Relaxed structures from a DFT study of the 180° domain wall on (11-20) in wurtzite Al0.167Sc0.417Ga0.417N

They can include metastable forms and reference structures, such as a clean host or a free molecule. Learned potentials proposed many of the starting structures, and made any amorphous part.

The alloy with the wall at one place (Al20Ga50N120Sc50), relaxed in r2SCAN+rVV10:
240
Lattice="10.2274 0 0.0031 0 11.5295 -0.012 0.0074 2.8555 25.0477" pbc="T T T"
N 2.825 3.085 0.778
Sc 5.039 3.104 0.837
N 7.806 3.198 0.818
Al 7.388 5.111 0.82
N 7.811 8.941 0.829
Sc 5.09 9.038 0.779
N 2.915 9.102 0.827
Ga 7.499 10.909 0.837
N 5.525 11.027 0.776
Sc 9.997 3.216 0.885
Ga 2.355 4.978 0.918
N 5.499 5.075 0.871
N 0.346 5.182 0.891
Sc 9.986 8.905 0.897
Ga 2.273 10.912 0.94
N 0.279 10.853 1.072
N 7.954 6.088 2.347
N 8.072 0.328 2.43
Ga 2.303 2.161 2.439
N 0.357 2.071 2.497
Ga 7.432 2.187 2.52
N 2.905 5.91 2.506
Ga 9.947 6.099 2.472
N 0.401 7.887 2.541
Sc 2.482 7.976 2.497
Ga 7.359 7.959 2.54
Al 9.989 0.298 2.571
N 5.482 2.205 2.649
Sc 4.968 5.978 2.592
N 2.815 11.809 2.572
Sc 4.896 11.788 2.568
N 5.361 8.051 2.653
N 2.818 3.186 4.048
Ga 2.246 5.071 4.108
N 8.07 2.991 4.166
Ga 4.837 3.126 4.207
Sc 10.137 3.061 4.242
N 5.599 4.886 4.223
Sc 7.646 5.021 4.165
N 0.186 5.172 4.16
N 8.009 8.751 4.218
N 2.82 9.098 4.226
Sc 7.568 10.831 4.209
Al 2.25 10.908 4.177
N 0.297 10.959 4.211
Sc 10.101 8.869 4.264
Ga 4.844 9.018 4.29
N 5.51 10.835 4.341
N 3.008 5.939 5.659
N 2.978 11.696 5.716
Ga 7.36 2.206 5.807
Al 7.405 7.952 5.848
Sc 2.502 2.148 5.854
N 5.35 2.106 5.87
Sc 5.079 5.987 5.857
Ga 9.9 6.04 5.889
Sc 2.446 7.912 5.905
N 5.469 8.069 5.896
Al 4.859 11.744 5.854
Ga 9.988 11.818 5.924
N 8.034 11.917 5.911
N 0.432 2.089 6
N 7.867 6.098 5.974
N 0.368 7.852 6.019
N 7.962 3.245 7.354
N 0.338 4.952 7.351
Sc 2.418 5.039 7.426
N 8.033 8.83 7.391
Ga 9.923 3.116 7.455
Al 7.416 5.052 7.524
N 0.269 10.794 7.531
Sc 2.41 10.786 7.517
N 5.309 10.849 7.485
Sc 7.428 10.8 7.53
N 3.002 3.104 7.607
Ga 4.938 3.084 7.576
N 5.487 4.982 7.637
Ga 4.872 8.905 7.577
Ga 9.989 8.889 7.563
N 2.931 8.804 7.703
N 0.099 2.149 9.143
N 8.045 5.902 9.089
Sc 10.129 5.973 9.115
Sc 2.243 2.14 9.242
N 5.487 2.116 9.173
Sc 7.615 2.143 9.164
Ga 4.802 6.043 9.153
N 2.786 6.134 9.163
N 5.443 7.918 9.185
Sc 7.53 7.915 9.182
Ga 9.937 11.724 9.192
N 2.937 11.76 9.239
Ga 4.888 11.768 9.178
Al 2.3 7.964 9.259
N 0.357 8.057 9.253
N 7.991 11.639 9.328
Al 4.874 8.882 10.74
N 5.467 10.694 10.717
Ga 4.839 3.079 10.757
N 0.361 4.939 10.841
N 5.241 5.017 10.766
Sc 7.396 5.021 10.842
N 2.983 8.78 10.831
N 0.315 10.875 10.824
N 8.072 3.085 10.946
Ga 10.003 3.078 10.884
Sc 2.464 5.019 10.921
N 8.041 9.005 10.948
Ga 9.985 9.016 10.881
Al 7.385 10.776 10.874
N 2.912 2.996 11.002
Sc 2.396 10.796 10.961
N 5.481 2.225 12.331
N 5.448 8.093 12.319
N 0.438 2.049 12.391
Ga 9.919 11.795 12.411
Al 2.378 2.08 12.544
Ga 7.431 2.168 12.474
Sc 4.927 6.129 12.513
N 7.879 6.15 12.529
Sc 10.079 6.171 12.457
Ga 2.378 8.016 12.513
Ga 7.427 8.042 12.505
N 0.41 8.175 12.484
Sc 5.079 11.781 12.514
N 7.833 11.765 12.491
N 2.765 6.123 12.668
N 2.951 11.838 12.685
N 7.577 3.234 14.121
Al 0.489 9.07 14.131
N 10.035 10.812 14.078
N 2.556 3.136 14.194
Sc 0.359 3.164 14.172
Sc 5.369 3.161 14.151
Ga 8.087 5.115 14.193
N 10.074 5.103 14.158
N 7.497 8.946 14.237
Sc 5.392 8.973 14.198
N 2.468 9.066 14.247
Ga 8.056 10.789 14.24
Ga 2.96 5.099 14.336
N 4.944 5.126 14.297
Al 3.062 10.909 14.324
N 4.955 10.935 14.426
N 10.115 8.129 15.644
Sc 0.306 6.093 15.849
Ga 8.162 8.032 15.805
Sc 0.359 11.823 15.817
N 5.034 2.072 15.881
Ga 3.038 2.167 15.865
Sc 7.967 2.252 15.895
N 10.054 2.272 15.943
N 7.722 6.095 15.861
Ga 2.964 7.978 15.856
N 4.892 7.952 15.868
N 7.485 11.712 15.894
N 2.453 11.819 15.872
Al 5.568 11.799 15.949
N 2.428 6.047 15.976
Sc 5.587 6.061 15.969
Ga 0.492 3.171 17.528
N 2.535 3.21 17.52
N 7.595 8.874 17.515
Sc 0.409 8.954 17.468
N 2.54 8.972 17.519
Sc 5.47 8.971 17.53
Ga 3.056 10.914 17.521
N 9.992 10.871 17.521
Sc 5.342 3.182 17.603
N 7.399 3.336 17.566
N 10.081 4.996 17.562
Al 2.974 5.138 17.59
Ga 8.137 5.123 17.553
Ga 8.053 10.786 17.551
N 5.006 11.024 17.591
N 4.836 5.16 17.667
N 10.017 2.286 19.106
N 7.533 6.165 19.113
Al 8.092 7.99 19.138
N 9.975 7.958 19.138
N 2.465 11.846 19.132
N 2.457 6.034 19.211
Ga 5.56 6.037 19.204
Ga 3.015 7.94 19.154
N 4.961 7.867 19.195
N 7.46 11.648 19.233
Al 5.552 11.796 19.23
Sc 0.375 11.85 19.19
Ga 3.043 13.716 19.19
Sc 7.95 13.7 19.187
Sc 0.359 6.018 19.264
N 5.051 13.623 19.336
N 2.431 3.187 20.743
N 2.466 8.972 20.731
Ga 3.062 5.023 20.819
N 5.078 5.006 20.847
Sc 0.349 8.949 20.831
N 7.636 8.922 20.784
Al 8.055 10.808 20.85
Ga 3.022 10.869 20.753
N 4.973 10.938 20.803
Ga 5.581 3.08 20.933
Sc 0.323 3.157 20.883
Sc 7.897 5.066 20.921
Sc 5.491 8.899 20.863
N 9.922 10.89 20.894
N 7.56 3.015 21.042
N 9.95 5.122 21.007
N 2.318 11.769 22.317
Sc 2.821 7.811 22.493
N 4.918 7.769 22.487
Ga 0.382 11.737 22.463
Ga 5.563 11.812 22.458
N 7.536 11.754 22.501
Sc 2.936 13.737 22.533
N 5.025 13.691 22.542
N 2.407 5.753 22.551
Ga 0.454 5.936 22.587
Ga 5.497 5.934 22.551
N 0.069 7.874 22.623
Sc 8.139 7.908 22.595
Al 8.117 13.606 22.576
N 10.009 13.562 22.574
N 7.431 5.967 22.718
N 4.894 10.897 24.01
Ga 5.621 3.148 24.09
N 7.682 3.138 24.142
N 4.886 4.909 24.051
N 9.943 5.108 24.142
N 10.155 10.739 24.098
Ga 8.074 10.771 24.131
Sc 2.808 10.856 24.117
Al 2.979 4.931 24.174
Al 8.055 5.03 24.195
Ga 0.498 8.889 24.224
Sc 5.346 8.9 24.154
Sc 0.224 3.125 24.284
N 2.336 3.184 24.291
N 2.566 8.8 24.299
N 7.521 8.938 24.252

The alloy with the wall at one place (Al20Ga50N120Sc50), relaxed in r2SCAN+rVV10:
240
Lattice="10.2274 0 -0.0137 0 11.5295 -0.0018 -0.0339 2.8776 25.0613" pbc="T T T"
Sc 10.14 3.204 0.742
N 0.402 10.795 0.734
N 2.707 3.166 0.838
Sc 4.909 3.171 0.848
N 7.958 3.254 0.751
N 0.353 5.161 0.822
Sc 4.968 9.061 0.826
Al 9.945 9.062 0.768
Ga 2.328 5.114 0.934
N 5.431 5.114 0.907
Ga 7.422 5.143 0.887
N 7.975 9.026 0.907
N 2.866 9.051 0.86
Al 2.312 10.871 0.88
Ga 7.395 10.894 0.931
N 5.41 11.042 1.017
N 0.308 8.128 2.301
Ga 2.256 8.056 2.443
Sc 10.081 11.801 2.445
N 2.857 0.321 2.477
N 5.444 2.137 2.548
Ga 2.247 2.245 2.534
Sc 7.519 2.241 2.514
N 7.918 6.106 2.533
Sc 10.04 6.117 2.483
N 5.475 8.017 2.476
Ga 7.401 8.014 2.495
Al 4.811 0.372 2.571
N 0.252 2.289 2.578
N 2.729 6.09 2.598
Sc 4.856 6.099 2.589
N 8.018 11.732 2.564
N 2.807 3.247 4.129
N 2.854 8.947 4.111
Sc 9.917 8.982 4.079
Ga 2.363 10.87 4.147
Sc 4.894 3.17 4.243
N 7.956 3.347 4.24
Ga 9.936 3.26 4.163
N 0.395 5.048 4.174
Al 2.257 5.09 4.185
Ga 7.385 5.224 4.232
Sc 4.967 9.005 4.179
N 7.771 8.95 4.21
N 0.436 10.854 4.151
Ga 7.326 10.889 4.2
N 5.358 11.086 4.219
N 5.442 5.149 4.325
Ga 2.265 2.258 5.747
Ga 2.299 7.999 5.75
N 0.297 2.315 5.758
N 2.792 6.049 5.802
Sc 10.053 6.069 5.842
N 7.978 6.207 5.825
N 5.453 7.868 5.844
N 0.356 8.027 5.765
Al 7.345 7.993 5.822
Sc 10.064 11.837 5.802
N 2.879 11.863 5.79
Sc 7.451 2.184 5.924
Ga 4.788 6.047 5.901
N 7.991 11.707 5.854
Al 4.816 11.887 5.864
N 5.375 2.148 5.976
N 2.798 3.215 7.374
N 2.781 8.942 7.405
N 7.84 9.016 7.386
Ga 2.303 10.862 7.423
Al 7.367 10.877 7.447
N 5.482 10.981 7.401
Ga 4.796 3.17 7.502
N 5.342 5.041 7.493
Ga 2.279 5.098 7.501
Sc 7.427 5.061 7.537
Sc 4.911 8.941 7.491
Sc 9.978 8.977 7.466
Sc 10.078 3.14 7.586
N 0.312 5.16 7.644
N 0.362 10.923 7.572
N 7.998 3.07 7.699
N 2.975 11.719 9.002
N 5.416 7.794 9.135
Ga 4.897 11.841 9.05
N 7.916 11.825 9.114
Ga 9.905 11.776 9.148
Sc 2.438 2.167 9.161
N 5.388 2.229 9.163
Al 7.354 2.187 9.239
N 2.889 5.878 9.197
Ga 4.838 5.935 9.159
Ga 9.921 6.024 9.243
Sc 2.263 7.88 9.175
Sc 7.514 7.916 9.183
N 0.395 2.032 9.258
N 7.994 5.91 9.335
N 0.104 7.936 9.268
N 5.49 4.982 10.717
N 0.236 10.762 10.712
N 5.398 10.958 10.708
N 7.928 3.141 10.811
Ga 4.803 3.202 10.775
Al 7.392 4.984 10.841
N 0.416 5.136 10.769
Al 2.306 5.072 10.807
Sc 5.011 8.912 10.814
Ga 9.87 8.968 10.843
Sc 2.355 10.812 10.755
Ga 7.404 10.884 10.774
Sc 10.088 3.176 10.873
N 2.763 3.273 10.909
N 2.876 8.828 10.866
N 7.78 8.98 10.949
N 4.844 2.291 12.462
N 2.519 5.992 12.484
N 7.581 6.07 12.487
Sc 0.102 11.824 12.515
N 7.681 11.841 12.534
N 2.289 11.948 12.487
Sc 5.479 11.905 12.544
Ga 2.846 2.261 12.583
Ga 8.047 2.264 12.564
Sc 5.381 6 12.559
Sc 0.314 6.103 12.553
Ga 2.97 7.889 12.557
N 4.945 7.957 12.601
Al 8 7.981 12.572
N 9.925 8.076 12.57
N 10.034 2.306 12.745
N 7.379 3.215 14.09
Ga 8.055 5.041 14.127
N 7.436 8.955 14.088
Sc 5.317 3.17 14.246
N 10.009 4.958 14.175
Ga 2.906 5.095 14.206
N 2.399 8.822 14.167
Ga 0.403 8.898 14.199
N 10.075 10.748 14.239
Ga 8.077 10.78 14.203
Sc 2.765 10.931 14.215
Al 0.405 3.185 14.289
N 2.372 3.169 14.29
Sc 5.371 8.986 14.266
N 4.854 11.015 14.329
N 4.849 5.137 14.355
N 7.537 5.915 15.833
N 2.289 6.067 15.758
Ga 2.95 7.876 15.808
N 9.994 8.054 15.821
Al 2.93 2.205 15.907
Sc 7.909 2.258 15.864
N 9.968 2.369 15.862
Sc 0.222 6.02 15.895
Sc 7.934 7.986 15.864
N 7.569 11.661 15.927
N 2.251 11.991 15.911
Ga 5.54 5.958 15.951
N 4.96 7.826 15.953
Ga 5.507 11.833 15.977
Sc 0.188 11.862 15.957
N 4.892 2.186 16.073
N 2.329 3.091 17.435
N 2.346 8.851 17.382
Ga 0.38 3.134 17.549
Sc 2.865 5.071 17.497
Ga 8.04 5.061 17.549
Ga 0.356 8.884 17.49
Al 5.468 3.172 17.616
N 7.35 3.257 17.587
N 4.949 5.015 17.585
N 10.009 4.977 17.65
Sc 5.423 8.926 17.642
Al 8.06 10.763 17.595
Sc 2.789 10.871 17.563
N 4.857 10.933 17.575
N 7.5 8.966 17.65
N 9.999 10.767 17.708
N 7.468 6.139 19.066
Al 8.071 7.931 19.128
N 10 7.858 19.063
N 7.403 11.728 19.063
N 4.981 2.216 19.204
Ga 0.316 5.966 19.239
N 2.263 5.981 19.246
Ga 5.52 6.018 19.177
Sc 2.787 7.948 19.216
Ga 5.454 11.819 19.194
Sc 2.84 13.674 19.221
Sc 7.999 13.69 19.216
N 10.118 13.681 19.185
N 4.864 7.863 19.321
Ga 0.366 11.762 19.33
N 2.325 11.676 19.426
N 5.091 5.015 20.834
N 7.551 8.784 20.76
Sc 0.208 8.93 20.841
Ga 5.529 8.858 20.844
N 2.252 3.139 20.901
Ga 5.523 3.071 20.884
Ga 0.309 3.151 20.872
Sc 2.944 5.041 20.932
Sc 7.87 5.034 20.863
N 9.988 5.042 20.858
N 2.294 9.019 20.919
N 4.953 10.827 20.898
Sc 7.838 10.862 20.89
N 9.894 10.952 20.931
N 7.48 2.995 21.046
Al 2.95 10.784 20.96
N 4.848 13.632 22.417
Ga 0.341 5.944 22.52
Ga 5.473 6.009 22.518
N 5.005 7.908 22.456
N 2.281 11.634 22.541
Ga 0.325 11.831 22.542
Al 5.464 11.86 22.498
N 10.001 13.723 22.515
N 10.05 7.843 22.556
Sc 2.867 7.933 22.58
Sc 7.943 7.895 22.623
Sc 2.793 13.657 22.581
Al 8.051 13.701 22.649
N 2.275 5.946 22.682
N 7.398 5.919 22.654
N 7.351 11.928 22.665
N 4.874 11.014 24.033
Ga 0.382 3.132 24.14
N 9.999 4.936 24.054
N 4.738 5.141 24.058
N 7.493 3.116 24.223
Sc 5.356 3.194 24.16
Ga 8.034 4.981 24.189
Al 2.837 5.062 24.226
Sc 5.342 9.025 24.197
Sc 0.336 9.08 24.18
Ga 2.908 10.906 24.219
Ga 7.954 10.949 24.223
N 9.936 11.051 24.177
N 2.442 3.225 24.342
N 2.535 9.001 24.338
N 7.499 9.069 24.292

The alloy with the wall at one place (Al20Ga50N120Sc50), relaxed in r2SCAN+rVV10:
240
Lattice="10.2274 0 0 0 11.5295 0 -0.0676 2.8737 25.0617" pbc="T T T"
N 7.963 3.25 0.748
N 0.408 10.791 0.731
N 2.713 3.163 0.835
Sc 4.915 3.167 0.845
Sc 10.144 3.201 0.753
N 0.358 5.157 0.82
Sc 4.974 9.057 0.824
Al 9.95 9.059 0.779
Ga 2.334 5.11 0.931
N 5.435 5.11 0.904
Ga 7.426 5.139 0.883
N 2.872 9.048 0.857
N 7.98 9.022 0.905
Al 2.318 10.868 0.875
Ga 7.401 10.89 0.93
N 5.416 11.038 1.017
N 0.311 8.125 2.299
Ga 2.26 8.053 2.438
N 2.863 0.319 2.47
N 5.449 2.134 2.547
Ga 2.252 2.243 2.53
Sc 7.524 2.238 2.512
N 7.922 6.103 2.528
Sc 10.044 6.114 2.494
N 5.479 8.014 2.475
Ga 7.405 8.011 2.493
Sc 10.085 11.798 2.456
Al 4.816 0.369 2.57
N 0.256 2.286 2.576
N 2.733 6.088 2.595
Sc 4.86 6.095 2.585
N 8.023 11.729 2.566
N 2.81 3.246 4.125
N 2.858 8.946 4.103
Sc 9.92 8.979 4.091
N 0.44 10.851 4.146
Ga 2.368 10.87 4.137
Sc 4.897 3.168 4.24
N 7.961 3.346 4.237
Ga 9.941 3.257 4.177
N 0.398 5.046 4.173
Al 2.26 5.088 4.182
Ga 7.388 5.222 4.227
N 7.775 8.947 4.208
Sc 4.971 9.001 4.179
Ga 7.331 10.885 4.2
N 5.363 11.083 4.221
N 5.444 5.147 4.325
Ga 2.267 2.256 5.743
Ga 2.3 8.002 5.74
N 0.299 2.31 5.759
N 2.791 6.051 5.8
N 7.982 6.207 5.816
N 5.458 7.868 5.849
N 0.357 8.024 5.765
Al 7.349 7.991 5.822
Sc 10.06 11.834 5.807
N 2.888 11.867 5.77
Sc 7.46 2.182 5.919
Ga 4.786 6.051 5.895
Sc 10.052 6.065 5.852
N 7.988 11.703 5.857
Al 4.822 11.89 5.864
N 5.383 2.151 5.974
N 2.805 3.226 7.359
N 2.79 8.956 7.383
N 7.843 9.014 7.387
Ga 2.302 10.871 7.394
N 5.484 10.99 7.418
Ga 4.8 3.171 7.498
N 5.338 5.042 7.494
Ga 2.27 5.097 7.499
Sc 7.423 5.053 7.525
Sc 4.911 8.956 7.489
Sc 9.986 8.969 7.487
Al 7.374 10.878 7.465
Sc 10.086 3.132 7.613
N 0.302 5.153 7.647
N 0.369 10.909 7.555
N 8.01 3.059 7.7
N 2.917 11.779 8.939
Ga 4.868 11.847 9.049
N 5.391 2.215 9.145
Ga 4.84 5.965 9.122
Sc 2.321 7.859 9.143
N 7.928 11.812 9.115
Ga 9.96 11.805 9.115
Al 7.372 2.133 9.195
Sc 2.512 2.225 9.178
N 2.833 5.87 9.191
Ga 9.913 6.044 9.221
N 5.348 7.827 9.159
Sc 7.526 7.937 9.19
N 0.425 2.041 9.252
N 7.898 5.944 9.289
N 0.14 7.919 9.259
N 4.922 5.003 10.811
N 10.099 10.757 10.753
Sc 2.765 10.885 10.797
N 4.893 10.952 10.784
Ga 5.505 3.191 10.861
N 7.554 3.151 10.862
Al 2.994 5.02 10.902
Al 8.052 5.038 10.925
N 9.95 5.105 10.874
Ga 0.369 8.906 10.937
Sc 5.326 8.956 10.884
Ga 8.054 10.8 10.853
Sc 0.286 3.165 10.976
N 2.364 3.288 11.002
N 2.405 8.839 10.966
N 7.456 8.969 10.992
N 4.854 2.296 12.425
N 2.467 5.976 12.476
Sc 5.476 6.023 12.546
Sc 0.335 6.069 12.537
N 7.606 6.097 12.499
Al 8.059 8.024 12.524
Sc 0.186 11.824 12.533
N 7.674 11.831 12.526
Sc 5.509 11.879 12.502
N 2.3 11.964 12.502
Ga 2.894 2.288 12.553
Ga 8.067 2.259 12.558
Ga 2.927 7.88 12.571
N 4.853 7.956 12.576
N 9.962 8.087 12.566
N 10 2.291 12.777
N 7.373 3.214 14.087
Ga 8.071 5.035 14.142
N 7.449 8.947 14.071
Sc 5.312 3.169 14.239
N 10.024 4.95 14.193
Ga 2.917 5.095 14.2
N 2.403 8.828 14.195
Ga 0.413 8.896 14.217
Sc 5.372 8.977 14.243
Ga 8.085 10.78 14.2
Sc 2.792 10.934 14.225
Al 0.421 3.175 14.298
N 2.398 3.16 14.295
N 4.865 5.15 14.323
N 10.083 10.745 14.256
N 4.884 11.018 14.31
N 7.544 5.911 15.833
N 2.305 6.064 15.757
Ga 2.963 7.875 15.816
N 9.997 8.048 15.84
Al 2.943 2.201 15.91
Sc 7.915 2.256 15.859
N 9.978 2.364 15.88
Sc 0.239 6.018 15.895
Ga 5.546 5.953 15.938
N 4.977 7.827 15.939
Sc 7.936 7.982 15.854
N 7.582 11.658 15.927
N 2.264 11.986 15.915
Ga 5.523 11.83 15.97
Sc 0.198 11.857 15.961
N 4.906 2.184 16.069
N 2.339 3.085 17.438
N 2.355 8.845 17.391
Sc 2.873 5.066 17.497
Ga 8.05 5.058 17.547
Ga 0.364 8.878 17.493
Ga 0.389 3.13 17.551
Al 5.479 3.169 17.612
N 7.361 3.253 17.585
N 4.958 5.012 17.575
Sc 5.433 8.923 17.635
N 7.508 8.961 17.645
Al 8.069 10.758 17.593
Sc 2.799 10.866 17.568
N 4.868 10.93 17.567
N 10.02 4.974 17.661
N 10.008 10.761 17.723
N 7.476 6.135 19.063
Al 8.079 7.926 19.125
N 10.007 7.852 19.077
N 7.412 11.723 19.061
N 4.992 2.213 19.2
Ga 0.325 5.962 19.239
N 2.272 5.976 19.246
Ga 5.529 6.014 19.171
Sc 2.798 7.941 19.219
Ga 5.463 11.815 19.189
Sc 2.851 13.67 19.223
Sc 8.006 13.685 19.216
N 10.125 13.677 19.201
N 4.875 7.859 19.315
Ga 0.374 11.758 19.331
N 2.333 11.673 19.427
N 5.099 5.011 20.829
N 7.558 8.78 20.757
Sc 0.215 8.926 20.84
Ga 5.537 8.854 20.84
Ga 0.317 3.146 20.871
N 2.259 3.134 20.9
Ga 5.531 3.067 20.881
Sc 2.952 5.036 20.932
Sc 7.878 5.03 20.86
N 9.995 5.037 20.87
N 2.302 9.015 20.92
N 4.961 10.823 20.895
Sc 7.845 10.858 20.889
N 9.901 10.947 20.944
N 7.488 2.991 21.045
Al 2.958 10.78 20.96
N 4.855 13.629 22.415
Ga 0.348 5.939 22.518
Ga 5.48 6.005 22.514
N 5.011 7.904 22.452
N 2.287 11.63 22.54
Ga 0.331 11.827 22.541
Al 5.471 11.856 22.495
N 10.007 13.718 22.527
N 10.057 7.839 22.569
Sc 2.874 7.928 22.579
Sc 7.95 7.891 22.62
Sc 2.8 13.652 22.58
Al 8.058 13.697 22.647
N 2.281 5.942 22.68
N 7.405 5.915 22.651
N 7.358 11.924 22.663
N 4.88 11.011 24.031
Ga 0.388 3.129 24.138
N 10.005 4.933 24.067
N 4.744 5.136 24.055
N 7.498 3.112 24.221
Sc 5.362 3.189 24.158
Ga 8.039 4.977 24.187
Al 2.843 5.058 24.223
Sc 5.347 9.021 24.193
Sc 0.344 9.076 24.178
Ga 2.915 10.902 24.216
Ga 7.96 10.945 24.221
N 9.942 11.047 24.189
N 2.448 3.222 24.339
N 2.542 8.997 24.336
N 7.503 9.065 24.288

The alloy with the wall at one place (Al20Ga50N120Sc50), relaxed in r2SCAN+rVV10:
240
Lattice="10.2274 0 0 0 11.5295 0 -0.0676 2.8737 25.0617" pbc="T T T"
N 0.407 10.798 0.74
N 2.711 3.167 0.842
Sc 4.914 3.174 0.849
Sc 10.147 3.205 0.76
N 7.966 3.256 0.754
N 0.358 5.162 0.826
Sc 4.974 9.063 0.83
Al 9.951 9.065 0.787
Ga 2.333 5.115 0.938
N 5.438 5.116 0.909
Ga 7.429 5.144 0.891
N 7.982 9.028 0.913
N 2.871 9.053 0.866
Al 2.317 10.873 0.884
Ga 7.402 10.895 0.936
N 5.416 11.044 1.019
N 0.311 8.131 2.308
Ga 2.26 8.058 2.447
N 2.86 0.322 2.483
N 5.448 2.139 2.548
Ga 2.25 2.246 2.539
Sc 7.524 2.242 2.516
N 7.923 6.109 2.537
Sc 10.045 6.119 2.501
N 5.48 8.02 2.479
Ga 7.406 8.016 2.5
Sc 10.086 11.802 2.468
Al 4.815 0.374 2.571
N 0.256 2.29 2.585
N 2.731 6.092 2.603
Sc 4.859 6.101 2.589
N 8.023 11.734 2.571
N 2.807 3.247 4.137
N 2.855 8.948 4.117
Sc 9.922 8.984 4.101
Sc 4.896 3.172 4.241
N 7.959 3.349 4.242
Ga 9.938 3.261 4.184
N 0.397 5.05 4.179
Al 2.259 5.09 4.189
Ga 7.388 5.225 4.234
Sc 4.969 9.007 4.181
N 7.776 8.952 4.217
N 0.437 10.857 4.161
Ga 2.364 10.872 4.153
Ga 7.33 10.891 4.205
N 5.361 11.087 4.216
N 5.445 5.151 4.323
N 0.293 2.317 5.771
Ga 2.263 2.257 5.753
N 2.792 6.049 5.807
N 7.979 6.208 5.828
N 5.456 7.868 5.843
N 0.357 8.032 5.778
Ga 2.3 8.001 5.755
Al 7.347 7.994 5.827
Sc 10.067 11.837 5.829
N 2.877 11.864 5.797
Sc 7.457 2.187 5.925
Ga 4.789 6.048 5.898
Sc 10.053 6.072 5.86
N 7.995 11.709 5.859
Al 4.817 11.89 5.858
N 5.379 2.15 5.969
N 2.789 3.207 7.386
N 2.784 8.944 7.41
N 7.839 9.016 7.398
Ga 2.302 10.864 7.432
N 5.483 10.983 7.387
Ga 4.792 3.166 7.495
N 5.339 5.038 7.486
Ga 2.278 5.093 7.505
Sc 7.426 5.067 7.541
Sc 4.919 8.944 7.487
Sc 9.975 8.98 7.495
Al 7.369 10.881 7.453
Sc 10.085 3.14 7.62
N 0.311 5.16 7.647
N 0.359 10.929 7.597
N 8.003 3.076 7.703
N 2.966 11.716 9.016
Ga 4.894 11.831 9.035
N 5.377 2.224 9.145
Ga 4.827 5.936 9.142
N 5.425 7.79 9.123
N 7.912 11.824 9.124
Sc 2.45 2.173 9.188
Al 7.339 2.183 9.222
N 2.873 5.865 9.206
Sc 2.249 7.868 9.161
Sc 7.528 7.932 9.206
Ga 9.898 11.787 9.183
N 0.4 2.047 9.3
N 8.001 5.923 9.336
Ga 9.933 6.018 9.261
N 0.104 7.942 9.286
N 5.422 10.89 10.645
N 5.491 4.995 10.697
N 7.904 3.146 10.813
Ga 4.807 3.2 10.772
Al 7.363 5.01 10.842
N 0.414 5.105 10.788
Al 2.289 5.065 10.843
Sc 4.916 8.883 10.786
N 0.223 10.795 10.767
Sc 2.316 10.816 10.767
Ga 7.37 10.871 10.8
Sc 10.019 3.15 10.933
N 2.854 8.812 10.878
Ga 9.882 8.957 10.927
N 2.842 3.27 10.955
N 7.895 8.978 10.998
N 5.343 2.316 12.359
Ga 7.316 2.258 12.435
N 2.779 5.99 12.439
N 2.853 11.931 12.418
Sc 5.027 11.864 12.448
Ga 2.342 2.258 12.544
Sc 4.97 5.998 12.47
N 7.803 6.061 12.451
Sc 9.998 6.08 12.47
Ga 2.308 7.881 12.48
N 5.45 7.948 12.482
Al 7.339 7.972 12.512
N 0.312 8.071 12.527
N 7.76 11.848 12.519
Sc 9.941 11.846 12.486
N 0.353 2.254 12.707
N 7.385 3.199 14.119
N 7.421 8.965 14.117
Sc 5.262 3.166 14.246
N 10.015 4.931 14.175
Ga 8.018 5 14.156
Ga 2.913 5.109 14.213
N 2.533 8.836 14.189
Ga 0.433 8.937 14.25
Sc 5.267 8.956 14.248
Ga 8.001 10.776 14.22
N 10.088 10.768 14.218
Sc 2.763 10.94 14.234
Al 0.466 3.193 14.318
N 2.479 3.182 14.328
N 4.888 5.149 14.347
N 4.862 10.995 14.366
N 7.556 5.915 15.834
N 2.296 6.071 15.754
Ga 2.975 7.869 15.828
N 10.008 8.066 15.834
Al 2.966 2.203 15.936
Sc 7.911 2.256 15.863
N 9.983 2.368 15.866
Sc 0.229 6.024 15.865
Ga 5.562 5.951 15.95
Sc 7.931 7.994 15.854
N 7.581 11.661 15.94
Sc 0.191 11.865 15.95
N 2.252 12.004 15.924
N 4.982 7.812 15.967
Ga 5.517 11.823 15.987
N 4.92 2.179 16.093
N 2.354 8.85 17.391
Ga 0.392 3.135 17.549
N 2.342 3.092 17.451
Sc 2.873 5.072 17.498
Ga 0.367 8.885 17.5
Al 5.49 3.174 17.625
N 7.372 3.263 17.596
N 4.96 5.013 17.585
N 10.032 4.986 17.647
Ga 8.061 5.064 17.551
Sc 5.44 8.93 17.645
Al 8.074 10.762 17.603
Sc 2.795 10.873 17.571
N 4.862 10.933 17.591
N 7.516 8.967 17.654
N 10.013 10.771 17.721
N 7.481 6.14 19.065
Al 8.082 7.932 19.131
N 10.01 7.858 19.08
N 7.415 11.728 19.069
N 4.998 2.219 19.213
Ga 0.33 5.968 19.235
N 2.277 5.983 19.248
Ga 5.533 6.019 19.176
Sc 2.804 7.949 19.223
Ga 5.466 11.82 19.202
Sc 2.857 13.675 19.233
Sc 8.008 13.691 19.224
N 10.127 13.685 19.201
N 4.88 7.865 19.323
Ga 0.377 11.766 19.333
N 2.335 11.679 19.433
N 5.103 5.018 20.836
N 7.562 8.785 20.764
Sc 0.219 8.932 20.845
Ga 5.54 8.86 20.848
N 2.262 3.141 20.907
Ga 5.535 3.074 20.892
Ga 0.32 3.153 20.874
Sc 2.955 5.043 20.935
Sc 7.881 5.037 20.864
N 9.999 5.045 20.868
N 2.305 9.021 20.924
N 4.964 10.828 20.906
Sc 7.848 10.863 20.896
N 9.904 10.954 20.947
Al 2.961 10.785 20.966
N 7.492 2.998 21.053
N 4.857 13.635 22.423
Ga 0.35 5.945 22.52
Ga 5.482 6.011 22.52
N 5.013 7.91 22.459
N 2.289 11.636 22.546
Ga 0.333 11.833 22.546
Al 5.473 11.862 22.503
N 10.011 13.725 22.532
N 10.061 7.845 22.573
Sc 2.875 7.934 22.585
Sc 7.953 7.896 22.627
Sc 2.801 13.658 22.588
N 2.283 5.947 22.684
N 7.407 5.921 22.656
N 7.36 11.931 22.67
Al 8.061 13.703 22.654
N 4.881 11.016 24.038
Ga 0.389 3.135 24.145
N 10.008 4.94 24.07
N 4.744 5.143 24.06
N 7.502 3.118 24.228
Sc 5.365 3.197 24.163
Ga 8.042 4.983 24.192
Al 2.842 5.063 24.229
Sc 5.352 9.028 24.199
Sc 0.343 9.082 24.184
Ga 2.915 10.907 24.224
Ga 7.963 10.951 24.228
N 9.944 11.054 24.196
N 2.448 3.227 24.348
N 2.541 9.002 24.343
N 7.508 9.071 24.295
